Relaxed surfaces of LuTiSi (I4/mmm)

Miller indices refer to the conventional cell with roughly a = 3.9 Å, c = 14.7 Å. A slab's termination, or an adsorbate's site, needn't be the most stable one. Unless it was free, the lattice is the bulk crystal's, which may come from another functional.

A (001) slab (4 Lu, 4 Si and 4 Ti atoms), relaxed in PBEsol:
12
Lattice="3.8949 0 0 0 3.8949 0 0 0 27.8653" pbc="T T F"
Lu 0 0 7.702
Si 1.947 1.947 8.356
Ti 1.947 0 10.207
Ti 0 1.947 10.207
Si 1.947 1.947 12.067
Lu 0 0 12.848
Lu 1.947 1.947 15.017
Si 0 0 15.799
Ti 1.947 0 17.658
Ti 0 1.947 17.658
Si 0 0 19.509
Lu 1.947 1.947 20.163
